Relaxed structures from a DFT study of P at the coincidence interface of Ru(0001) with Si-terminated 3C-SiC(111)

They can include metastable forms and reference structures, such as a clean host or a free molecule. Learned potentials proposed many of the starting structures, and made any amorphous part.

A periodic cell (C36PRu83Si36), relaxed in r2SCAN with the first 30 atoms held:
156
Lattice="8.1126 4.6838 0 -8.1126 4.6838 0 0 0 25.0647" pbc="T T T"
Si 0.049 0.054 21.236
Si -2.673 1.611 21.236
Si 2.736 1.611 21.236
Si -5.365 3.158 21.236
Si 0.044 3.159 21.236
Si 5.453 3.158 21.236
Si -2.655 4.737 21.236
Si 2.754 4.737 21.236
Si 0.032 6.295 21.236
C 0.943 1.608 21.711
C -1.761 6.291 21.711
C 3.647 6.291 21.711
C -1.761 3.169 21.886
C 3.648 3.169 21.886
C -4.466 4.73 21.921
C 0.943 4.73 21.921
C 6.351 4.73 21.921
C 0.943 7.853 21.886
Ru -1.768 1.61 23.75
Ru 0.943 1.608 23.803
Ru -5.817 3.943 23.75
Ru -0.408 3.943 23.75
Ru 5 3.943 23.75
Ru -3.108 3.953 23.75
Ru 2.301 3.953 23.75
Ru -4.472 6.295 23.75
Ru -1.761 6.291 23.803
Ru 0.937 6.294 23.75
Ru 3.647 6.291 23.803
Ru -0.404 8.637 23.75
Ru -3.104 2.396 0.763
Ru -0.418 2.392 0.76
Ru 2.304 2.396 0.76
Ru -7.167 4.721 0.76
Ru -4.465 4.732 0.767
Ru -1.758 4.72 0.762
Ru 0.943 4.73 0.767
Ru 3.65 4.719 0.763
Ru 6.352 4.731 0.767
Ru -3.123 7.076 0.762
Ru -0.4 7.08 0.762
Ru 2.285 7.076 0.763
Ru -1.761 1.606 2.88
Ru 0.944 1.608 2.911
Ru 5.002 3.949 2.881
Ru -5.815 3.95 2.881
Ru -3.113 3.953 2.881
Ru -0.408 3.95 2.885
Ru 2.294 3.953 2.88
Ru -4.465 6.291 2.884
Ru -1.76 6.292 2.897
Ru 0.942 6.291 2.881
Ru 3.648 6.292 2.897
Ru -0.41 8.636 2.883
Ru -3.115 2.393 5.02
Ru -0.417 2.395 5.016
Ru 2.304 2.394 5.015
Ru -7.17 4.72 5.016
Ru -4.462 4.73 5.035
Ru -1.763 4.733 5.023
Ru 0.942 4.735 5.035
Ru 3.652 4.73 5.02
Ru 6.349 4.729 5.035
Ru -3.11 7.073 5.022
Ru -0.411 7.071 5.022
Ru 2.293 7.07 5.021
Ru -1.775 1.596 7.141
Ru 0.944 1.609 7.131
Ru -5.796 3.946 7.141
Ru -0.412 3.968 7.149
Ru 2.292 3.97 7.14
Ru -4.448 6.29 7.148
Ru -0.421 8.622 7.148
Ru 5.003 3.947 7.178
Ru -3.109 3.954 7.177
Ru -1.761 6.293 7.188
Ru 0.939 6.295 7.177
Ru 3.648 6.292 7.168
Ru -0.424 2.385 9.186
Ru 2.298 2.407 9.186
Ru -7.157 4.72 9.186
Ru -3.124 2.397 9.276
Ru -4.466 4.743 9.28
Ru -1.741 4.731 9.314
Ru 0.937 4.726 9.28
Ru 3.659 4.737 9.277
Ru 6.364 4.73 9.281
Ru -3.123 7.058 9.315
Ru -0.418 7.091 9.313
Ru 2.295 7.062 9.276
P 0.944 1.608 11.111
Ru -1.862 1.625 11.347
Ru -5.777 3.855 11.347
Ru 2.359 4.032 11.348
Ru -0.29 3.729 11.384
Ru 5.048 3.891 11.361
Ru -3.084 4.023 11.361
Ru -4.717 6.303 11.384
Ru 0.868 6.284 11.361
Ru 3.647 6.292 11.406
Ru -0.274 8.846 11.385
Ru -1.76 6.292 11.489
Si -2.613 1.602 13.681
Si 2.784 1.606 13.727
Si -5.389 3.212 13.681
Si 0.022 3.2 13.727
Si 5.428 3.219 13.681
Si -8.089 4.696 13.727
Si -2.697 4.683 13.68
Si 2.718 4.687 13.681
Si 0.098 6.283 13.68
C -1.761 6.29 14.218
C 3.647 6.29 14.234
C 0.943 1.606 14.292
C -1.768 3.168 14.383
C 3.651 3.172 14.383
C -4.467 4.726 14.389
C 0.946 4.728 14.389
C 6.35 4.731 14.389
C 0.945 7.846 14.383
Si 0.943 1.607 16.201
Si -1.765 3.167 16.245
Si 3.648 3.171 16.245
Si -4.468 4.726 16.248
Si 0.947 4.729 16.248
Si 6.349 4.732 16.248
Si -1.761 6.291 16.179
Si 3.647 6.29 16.186
Si 0.946 7.849 16.245
C -3.571 3.155 16.845
C -0.868 4.741 16.837
C 4.541 4.742 16.844
C -3.55 6.291 16.837
C 1.859 6.29 16.844
C -0.867 7.839 16.837
C -0.85 1.609 16.85
C 1.842 3.159 16.85
C -6.275 4.736 16.85
Si -0.853 1.608 18.73
Si -3.569 3.159 18.729
Si 1.842 3.162 18.73
Si -6.273 4.735 18.73
Si -0.865 4.739 18.726
Si 4.543 4.739 18.73
Si -3.554 6.291 18.725
Si 1.855 6.291 18.729
Si -0.865 7.843 18.725
C 0.029 0.03 19.342
C -2.645 1.605 19.345
C 2.765 1.605 19.342
C -5.374 3.185 19.345
C 0.034 3.187 19.342
C 5.443 3.186 19.34
C -2.674 4.715 19.34
C 2.735 4.715 19.345
C 0.06 6.289 19.34

A periodic cell (C36PRu83Si36), relaxed in r2SCAN with the first 30 atoms held:
156
Lattice="8.1126 4.6838 0 -8.1126 4.6838 0 0 0 25.0647" pbc="T T T"
Si 0.049 0.054 21.236
Si -2.673 1.611 21.236
Si 2.736 1.611 21.236
Si -5.365 3.158 21.236
Si 0.044 3.159 21.236
Si 5.453 3.158 21.236
Si -2.655 4.737 21.236
Si 2.754 4.737 21.236
Si 0.032 6.295 21.236
C 0.943 1.608 21.711
C -1.761 6.291 21.711
C 3.647 6.291 21.711
C -1.761 3.169 21.886
C 3.648 3.169 21.886
C -4.466 4.73 21.921
C 0.943 4.73 21.921
C 6.351 4.73 21.921
C 0.943 7.853 21.886
Ru -1.768 1.61 23.75
Ru 0.943 1.608 23.803
Ru -5.817 3.943 23.75
Ru -0.408 3.943 23.75
Ru 5 3.943 23.75
Ru -3.108 3.953 23.75
Ru 2.301 3.953 23.75
Ru -4.472 6.295 23.75
Ru -1.761 6.291 23.803
Ru 0.937 6.294 23.75
Ru 3.647 6.291 23.803
Ru -0.404 8.637 23.75
Ru -3.106 2.395 0.766
Ru -0.42 2.393 0.763
Ru 2.301 2.396 0.765
Ru -7.168 4.72 0.764
Ru -4.466 4.731 0.772
Ru -1.759 4.718 0.765
Ru 0.941 4.73 0.77
Ru 3.649 4.72 0.767
Ru 6.351 4.731 0.772
Ru -3.124 7.077 0.767
Ru -0.401 7.08 0.766
Ru 2.284 7.077 0.767
Ru -1.763 1.609 2.886
Ru 0.942 1.61 2.913
Ru -0.41 3.949 2.907
Ru 4.998 3.95 2.893
Ru -5.819 3.952 2.891
Ru -3.116 3.953 2.89
Ru 2.292 3.952 2.889
Ru -4.47 6.293 2.891
Ru -1.761 6.293 2.904
Ru 0.941 6.291 2.891
Ru 3.647 6.294 2.905
Ru -0.41 8.637 2.893
Ru -3.117 2.392 5.038
Ru -0.417 2.391 5.031
Ru 2.296 2.39 5.041
Ru -7.171 4.728 5.03
Ru -1.768 4.729 5.03
Ru 0.94 4.734 5.048
Ru 3.648 4.729 5.032
Ru 6.348 4.73 5.05
Ru -3.119 7.077 5.031
Ru -0.411 7.075 5.036
Ru 2.289 7.079 5.032
Ru -4.471 4.732 5.053
Ru -1.769 1.619 7.154
Ru 0.937 1.621 7.167
Ru -3.121 3.947 7.172
Ru 2.301 3.939 7.159
Ru -5.823 3.957 7.179
Ru -0.419 3.951 7.18
Ru 4.994 3.952 7.179
Ru -4.47 6.304 7.19
Ru -1.762 6.306 7.171
Ru 0.943 6.31 7.168
Ru 3.64 6.305 7.188
Ru -0.411 8.626 7.181
Ru 0.963 4.736 9.248
Ru -3.126 2.396 9.298
Ru -0.393 2.374 9.292
Ru 2.248 2.387 9.314
Ru -4.472 4.738 9.289
Ru 6.36 4.739 9.266
Ru -7.182 4.762 9.261
Ru -1.779 4.755 9.277
Ru 3.65 4.75 9.276
Ru -3.105 7.077 9.298
Ru -0.422 7.069 9.311
Ru 2.285 7.074 9.314
P -0.344 3.991 11.135
Ru 5.029 3.919 11.34
Ru -1.848 1.56 11.352
Ru -5.802 3.928 11.361
Ru -3.081 4.015 11.37
Ru 2.394 4.027 11.357
Ru 0.867 6.249 11.379
Ru -4.565 6.307 11.356
Ru -0.373 8.718 11.36
Ru -1.797 6.348 11.483
Ru 3.625 6.349 11.463
Ru 0.778 1.955 11.791
Si -2.611 1.583 13.655
Si -5.388 3.215 13.664
Si 5.423 3.225 13.662
Si -2.71 4.696 13.673
Si 2.734 4.681 13.659
Si -5.29 6.283 13.675
Si 0.105 6.305 13.681
Si 0.012 9.342 13.666
Si 0.05 3.16 13.776
C 0.966 1.563 14.245
C -1.757 6.291 14.211
C 3.652 6.287 14.225
C -1.746 3.169 14.326
C 0.939 4.712 14.345
C 3.652 3.168 14.375
C -4.462 4.722 14.387
C 6.354 4.725 14.38
C 0.954 7.844 14.382
Si 0.952 1.593 16.195
Si -1.758 3.167 16.216
Si 3.653 3.166 16.233
Si -4.461 4.726 16.24
Si 0.945 4.723 16.225
Si 6.353 4.725 16.235
Si -1.759 6.292 16.172
Si 3.652 6.286 16.172
Si 0.947 7.847 16.237
C -0.843 1.607 16.825
C -3.562 3.151 16.824
C 1.841 3.152 16.828
C -6.269 4.733 16.841
C -0.865 4.738 16.82
C 4.544 4.739 16.834
C -3.546 6.289 16.832
C 1.861 6.282 16.826
C -0.863 7.837 16.832
Si -0.849 1.607 18.72
Si -3.563 3.156 18.719
Si 1.842 3.158 18.722
Si -6.27 4.735 18.728
Si -0.863 4.736 18.718
Si 4.546 4.736 18.723
Si -3.551 6.29 18.722
Si 1.856 6.286 18.719
Si -0.863 7.841 18.722
C 0.032 0.03 19.335
C -2.641 1.603 19.336
C 2.767 1.603 19.336
C -5.37 3.181 19.333
C 0.036 3.185 19.334
C 5.445 3.184 19.337
C -2.671 4.713 19.334
C 2.736 4.712 19.336
C 0.062 6.286 19.334

A periodic cell (C36PRu83Si36), relaxed in r2SCAN with the first 30 atoms held:
156
Lattice="8.1126 4.6838 0 -8.1126 4.6838 0 0 0 25.0647" pbc="T T T"
Si 0.049 0.054 21.236
Si -2.673 1.611 21.236
Si 2.736 1.611 21.236
Si -5.365 3.158 21.236
Si 0.044 3.159 21.236
Si 5.453 3.158 21.236
Si -2.655 4.737 21.236
Si 2.754 4.737 21.236
Si 0.032 6.295 21.236
C 0.943 1.608 21.711
C -1.761 6.291 21.711
C 3.647 6.291 21.711
C -1.761 3.169 21.886
C 3.648 3.169 21.886
C -4.466 4.73 21.921
C 0.943 4.73 21.921
C 6.351 4.73 21.921
C 0.943 7.853 21.886
Ru -1.768 1.61 23.75
Ru 0.943 1.608 23.803
Ru -5.817 3.943 23.75
Ru -0.408 3.943 23.75
Ru 5 3.943 23.75
Ru -3.108 3.953 23.75
Ru 2.301 3.953 23.75
Ru -4.472 6.295 23.75
Ru -1.761 6.291 23.803
Ru 0.937 6.294 23.75
Ru 3.647 6.291 23.803
Ru -0.404 8.637 23.75
Ru -3.101 2.397 0.767
Ru -0.418 2.394 0.774
Ru 2.307 2.397 0.766
Ru -7.164 4.719 0.768
Ru -4.461 4.732 0.774
Ru -1.757 4.72 0.77
Ru 0.946 4.731 0.771
Ru 3.652 4.72 0.77
Ru 6.356 4.732 0.772
Ru -3.12 7.077 0.771
Ru -0.397 7.082 0.769
Ru 2.288 7.077 0.771
Ru -1.757 1.609 2.903
Ru 0.949 1.61 2.911
Ru -5.809 3.952 2.896
Ru -3.106 3.952 2.904
Ru -0.404 3.954 2.903
Ru 2.299 3.953 2.9
Ru 5.007 3.952 2.896
Ru -4.459 6.293 2.895
Ru -1.756 6.294 2.911
Ru 0.948 6.293 2.895
Ru 3.654 6.295 2.91
Ru -0.405 8.64 2.902
Ru -3.106 2.395 5.041
Ru 2.315 2.396 5.029
Ru -7.16 4.723 5.03
Ru -1.758 4.734 5.04
Ru 0.957 4.738 5.046
Ru 3.656 4.731 5.039
Ru -3.106 7.078 5.038
Ru -0.397 7.079 5.041
Ru 2.304 7.08 5.037
Ru -0.402 2.394 5.056
Ru -4.457 4.736 5.068
Ru 6.361 4.731 5.054
Ru 0.962 1.61 7.142
Ru -1.743 1.625 7.185
Ru -3.108 3.947 7.183
Ru -0.405 3.949 7.178
Ru 2.319 3.942 7.182
Ru -5.822 3.96 7.195
Ru 5.007 3.96 7.191
Ru -4.455 6.308 7.193
Ru -1.744 6.303 7.18
Ru 0.957 6.308 7.178
Ru 3.658 6.291 7.187
Ru -0.394 8.63 7.19
P -0.319 2.369 9.156
Ru -3.128 2.392 9.317
Ru 2.262 2.375 9.328
Ru -4.452 4.736 9.285
Ru -1.784 4.746 9.3
Ru 0.991 4.734 9.273
Ru 3.66 4.739 9.312
Ru 6.38 4.736 9.321
Ru -7.185 4.779 9.34
Ru -3.077 7.076 9.308
Ru -0.398 7.055 9.314
Ru 2.317 7.062 9.301
Ru -0.366 3.742 11.221
Ru -5.767 3.896 11.35
Ru -1.729 1.629 11.372
Ru 5.05 3.888 11.363
Ru -3.091 3.991 11.361
Ru 2.332 3.979 11.369
Ru 0.937 6.25 11.357
Ru -4.445 6.274 11.35
Ru -0.385 8.635 11.373
Ru -1.727 6.254 11.482
Ru 3.664 6.269 11.495
Ru 1.069 1.506 11.824
Si -2.6 1.585 13.643
Si 0.002 3.229 13.629
Si -5.388 3.211 13.661
Si 5.426 3.21 13.667
Si -2.697 4.676 13.664
Si 2.71 4.674 13.662
Si -5.3 6.284 13.685
Si 0.104 6.286 13.66
Si 0.005 9.346 13.686
C 0.934 1.611 14.208
C -1.758 6.284 14.207
C 3.652 6.281 14.198
C -1.764 3.16 14.349
C 3.649 3.163 14.367
C -4.466 4.722 14.374
C 0.936 4.722 14.36
C 6.347 4.722 14.375
C 0.95 7.843 14.367
Si 0.942 1.604 16.165
Si -1.762 3.161 16.216
Si 3.649 3.162 16.229
Si -4.465 4.724 16.232
Si 0.939 4.722 16.22
Si 6.35 4.723 16.232
Si -1.759 6.284 16.168
Si 3.65 6.283 16.164
Si 0.945 7.845 16.228
C -0.845 1.603 16.822
C -3.57 3.149 16.823
C 1.837 3.15 16.822
C -6.277 4.738 16.824
C -0.869 4.733 16.823
C 4.541 4.736 16.828
C -3.549 6.286 16.827
C 1.86 6.283 16.821
C -0.865 7.834 16.826
Si -0.849 1.606 18.717
Si -3.568 3.156 18.716
Si 1.839 3.156 18.717
Si -6.274 4.736 18.718
Si -0.866 4.734 18.716
Si 4.543 4.735 18.719
Si -3.553 6.288 18.719
Si 1.855 6.287 18.715
Si -0.864 7.84 18.718
C 0.03 0.029 19.334
C -2.643 1.602 19.333
C 2.765 1.603 19.334
C -5.374 3.183 19.332
C 0.034 3.183 19.334
C 5.443 3.183 19.334
C -2.674 4.711 19.334
C 2.734 4.711 19.334
C 0.061 6.285 19.333

A periodic cell (C36PRu83Si36), relaxed in r2SCAN with the first 30 atoms held:
156
Lattice="8.1126 4.6838 0 -8.1126 4.6838 0 0 0 25.0647" pbc="T T T"
Si 0.049 0.054 21.236
Si -2.673 1.611 21.236
Si 2.736 1.611 21.236
Si -5.365 3.158 21.236
Si 0.044 3.159 21.236
Si 5.453 3.158 21.236
Si -2.655 4.737 21.236
Si 2.754 4.737 21.236
Si 0.032 6.295 21.236
C 0.943 1.608 21.711
C -1.761 6.291 21.711
C 3.647 6.291 21.711
C -1.761 3.169 21.886
C 3.648 3.169 21.886
C -4.466 4.73 21.921
C 0.943 4.73 21.921
C 6.351 4.73 21.921
C 0.943 7.853 21.886
Ru -1.768 1.61 23.75
Ru 0.943 1.608 23.803
Ru -5.817 3.943 23.75
Ru -0.408 3.943 23.75
Ru 5 3.943 23.75
Ru -3.108 3.953 23.75
Ru 2.301 3.953 23.75
Ru -4.472 6.295 23.75
Ru -1.761 6.291 23.803
Ru 0.937 6.294 23.75
Ru 3.647 6.291 23.803
Ru -0.404 8.637 23.75
Ru -3.105 2.396 0.768
Ru -0.418 2.392 0.771
Ru 2.304 2.395 0.768
Ru -7.166 4.72 0.768
Ru -4.465 4.731 0.779
Ru -1.759 4.72 0.768
Ru 0.944 4.731 0.778
Ru 3.649 4.72 0.772
Ru 6.352 4.731 0.778
Ru -3.123 7.075 0.768
Ru -0.4 7.079 0.771
Ru 2.287 7.077 0.768
Ru -1.762 1.607 2.896
Ru 0.945 1.606 2.921
Ru -5.816 3.949 2.904
Ru 5.002 3.948 2.897
Ru -3.113 3.951 2.903
Ru -0.409 3.951 2.899
Ru 2.295 3.95 2.898
Ru -4.464 6.291 2.904
Ru -1.763 6.291 2.921
Ru 0.945 6.291 2.898
Ru 3.648 6.294 2.922
Ru -0.408 8.636 2.896
Ru -3.108 2.386 5.042
Ru -0.41 2.392 5.046
Ru 2.296 2.392 5.041
Ru -7.174 4.729 5.042
Ru -1.757 4.728 5.041
Ru 3.646 4.728 5.046
Ru -3.112 7.078 5.042
Ru -0.405 7.073 5.045
Ru 2.292 7.071 5.041
Ru -4.465 4.731 5.081
Ru 0.944 4.731 5.059
Ru 6.352 4.73 5.055
Ru -1.75 1.611 7.184
Ru 0.935 1.615 7.193
Ru -3.117 3.946 7.179
Ru 2.299 3.943 7.191
Ru -5.818 3.957 7.181
Ru -0.414 3.951 7.192
Ru 4.994 3.958 7.185
Ru -4.456 6.291 7.179
Ru -1.751 6.297 7.193
Ru 0.948 6.298 7.191
Ru 3.647 6.282 7.193
Ru -0.411 8.624 7.184
P -4.465 4.727 9.157
Ru -3.124 2.361 9.319
Ru -0.401 2.393 9.318
Ru 2.277 2.37 9.319
Ru 0.945 4.731 9.291
Ru 3.642 4.735 9.318
Ru 6.353 4.732 9.29
Ru -7.189 4.755 9.319
Ru -1.765 4.757 9.319
Ru -3.081 7.079 9.32
Ru -0.408 7.065 9.319
Ru 2.321 7.064 9.319
Ru -5.731 3.949 11.323
Ru -3.153 4.025 11.324
Ru -4.51 6.221 11.324
Ru -1.802 1.59 11.359
Ru -0.377 3.941 11.362
Ru 5.039 3.928 11.361
Ru 2.289 3.98 11.361
Ru 0.92 6.271 11.362
Ru -0.407 8.68 11.36
Ru 0.933 1.619 11.548
Ru -1.743 6.298 11.547
Ru 3.645 6.276 11.549
Si -5.411 3.225 13.64
Si -2.69 4.663 13.64
Si -5.296 6.301 13.64
Si -2.605 1.601 13.665
Si 0.019 3.221 13.664
Si 5.425 3.221 13.665
Si -8.105 4.683 13.665
Si 2.71 4.684 13.663
Si 0.098 6.283 13.664
C 0.95 1.608 14.195
C -1.765 6.284 14.195
C 3.642 6.297 14.194
C -1.758 3.165 14.356
C 3.648 3.173 14.356
C -4.466 4.73 14.353
C 0.942 4.729 14.375
C 6.351 4.729 14.374
C 0.938 7.851 14.356
Si 0.946 1.607 16.162
Si -1.76 3.168 16.22
Si 3.646 3.17 16.22
Si -4.466 4.73 16.215
Si 0.943 4.73 16.231
Si 6.351 4.73 16.231
Si -1.763 6.289 16.162
Si 3.646 6.294 16.162
Si 0.942 7.851 16.22
C -0.843 1.609 16.823
C -3.57 3.156 16.819
C 1.838 3.155 16.823
C -6.276 4.741 16.819
C -0.869 4.742 16.823
C 4.539 4.744 16.822
C -3.551 6.292 16.819
C 1.859 6.293 16.823
C -0.867 7.837 16.822
Si -0.849 1.608 18.716
Si -3.569 3.16 18.714
Si 1.84 3.159 18.717
Si -6.273 4.738 18.714
Si -0.866 4.739 18.717
Si 4.542 4.739 18.716
Si -3.554 6.292 18.714
Si 1.855 6.292 18.716
Si -0.865 7.843 18.716
C 0.03 0.031 19.332
C -2.644 1.606 19.332
C 2.765 1.605 19.333
C -5.374 3.186 19.333
C 0.034 3.187 19.333
C 5.442 3.186 19.332
C -2.675 4.715 19.333
C 2.734 4.715 19.334
C 0.061 6.289 19.334

A periodic cell (C36PRu84Si36), relaxed in r2SCAN with the first 30 atoms held:
157
Lattice="8.1126 4.6838 0 -8.1126 4.6838 0 0 0 25.0647" pbc="T T T"
Si 0.049 0.054 21.236
Si -2.673 1.611 21.236
Si 2.736 1.611 21.236
Si -5.365 3.158 21.236
Si 0.044 3.159 21.236
Si 5.453 3.158 21.236
Si -2.655 4.737 21.236
Si 2.754 4.737 21.236
Si 0.032 6.295 21.236
C 0.943 1.608 21.711
C -1.761 6.291 21.711
C 3.647 6.291 21.711
C -1.761 3.169 21.886
C 3.648 3.169 21.886
C -4.466 4.73 21.921
C 0.943 4.73 21.921
C 6.351 4.73 21.921
C 0.943 7.853 21.886
Ru -1.768 1.61 23.75
Ru 0.943 1.608 23.803
Ru -5.817 3.943 23.75
Ru -0.408 3.943 23.75
Ru 5 3.943 23.75
Ru -3.108 3.953 23.75
Ru 2.301 3.953 23.75
Ru -4.472 6.295 23.75
Ru -1.761 6.291 23.803
Ru 0.937 6.294 23.75
Ru 3.647 6.291 23.803
Ru -0.404 8.637 23.75
Ru -3.104 2.396 0.751
Ru -0.418 2.391 0.753
Ru 2.303 2.396 0.753
Ru -7.167 4.721 0.754
Ru -4.466 4.732 0.757
Ru -1.758 4.719 0.751
Ru 0.943 4.73 0.757
Ru 3.649 4.719 0.752
Ru 6.352 4.731 0.758
Ru -3.124 7.076 0.751
Ru -0.4 7.08 0.751
Ru 2.285 7.076 0.751
Ru -1.762 1.611 2.865
Ru 0.944 1.608 2.881
Ru -5.819 3.947 2.866
Ru -0.411 3.949 2.866
Ru 4.999 3.948 2.859
Ru -3.111 3.951 2.857
Ru 2.298 3.951 2.865
Ru -4.465 6.293 2.866
Ru -1.761 6.291 2.876
Ru 0.943 6.293 2.858
Ru 3.647 6.292 2.873
Ru -0.407 8.633 2.865
Ru -3.117 2.391 4.992
Ru -0.418 2.396 4.993
Ru 2.305 2.393 4.992
Ru -7.171 4.718 4.993
Ru -4.459 4.727 4.98
Ru -1.768 4.732 4.993
Ru 0.943 4.737 4.98
Ru 3.652 4.731 4.991
Ru 6.346 4.727 4.979
Ru -3.107 7.078 4.992
Ru -0.408 7.065 4.992
Ru 2.294 7.068 4.992
Ru -1.797 1.575 7.089
Ru 0.943 1.608 7.089
Ru -5.768 3.935 7.089
Ru -3.115 3.949 7.131
Ru -0.401 4.01 7.089
Ru 2.286 3.997 7.089
Ru 5.002 3.953 7.133
Ru -4.416 6.259 7.088
Ru -1.762 6.292 7.146
Ru 0.946 6.291 7.131
Ru 3.647 6.291 7.139
Ru -0.463 8.608 7.088
Ru -0.553 2.482 9.091
Ru 2.446 2.468 9.09
Ru -7.176 4.558 9.089
Ru -3.133 2.385 9.26
Ru -4.47 4.74 9.275
Ru -1.771 4.747 9.286
Ru 0.941 4.723 9.275
Ru 3.654 4.749 9.261
Ru 6.363 4.733 9.275
Ru -3.094 7.074 9.287
Ru -0.418 7.055 9.285
Ru 2.309 7.059 9.261
P 0.942 1.604 10.378
Ru -1.824 1.618 11.352
Ru -5.792 3.892 11.351
Ru -0.389 3.908 11.35
Ru 5.035 3.924 11.356
Ru -3.105 3.993 11.356
Ru 2.334 4 11.352
Ru -4.511 6.297 11.351
Ru -1.761 6.293 11.428
Ru 0.904 6.278 11.356
Ru 3.647 6.292 11.392
Ru -0.382 8.671 11.351
Ru 0.946 1.614 12.417
Si -2.601 1.604 13.678
Si -5.395 3.224 13.677
Si 5.424 3.219 13.685
Si -2.693 4.682 13.684
Si 2.712 4.678 13.678
Si 0.098 6.289 13.684
Si 0.002 3.242 13.843
Si -5.284 6.289 13.844
Si -0.002 9.345 13.839
C -1.761 6.291 14.235
C 3.647 6.291 14.23
C -1.782 3.173 14.415
C 3.662 3.185 14.415
C -4.452 4.713 14.421
C 6.33 4.726 14.421
C 0.95 4.751 14.421
C 0.95 7.833 14.414
C 0.943 1.607 14.521
Si -1.761 6.291 16.19
Si 3.647 6.291 16.19
Si 0.943 1.607 16.323
Si -1.77 3.166 16.276
Si 3.649 3.177 16.276
Si -4.463 4.721 16.279
Si 0.95 4.736 16.279
Si 6.343 4.733 16.278
Si 0.949 7.847 16.275
C -0.865 1.609 16.897
C -3.574 3.15 16.864
C 1.848 3.173 16.897
C -6.267 4.725 16.896
C -0.868 4.742 16.853
C 4.537 4.747 16.864
C -3.549 6.292 16.853
C 1.865 6.293 16.864
C -0.867 7.839 16.853
Si -3.57 3.156 18.744
Si -0.866 4.739 18.737
Si 4.541 4.742 18.744
Si -3.553 6.292 18.737
Si 1.858 6.292 18.743
Si -0.865 7.843 18.737
Si -0.862 1.608 18.76
Si 1.846 3.17 18.76
Si -6.268 4.728 18.76
C 5.442 3.187 19.346
C -2.675 4.714 19.346
C 0.061 6.289 19.346
C 0.029 0.029 19.353
C -2.65 1.605 19.359
C 2.767 1.605 19.353
C -5.371 3.181 19.359
C 0.033 3.189 19.353
C 2.737 4.72 19.359
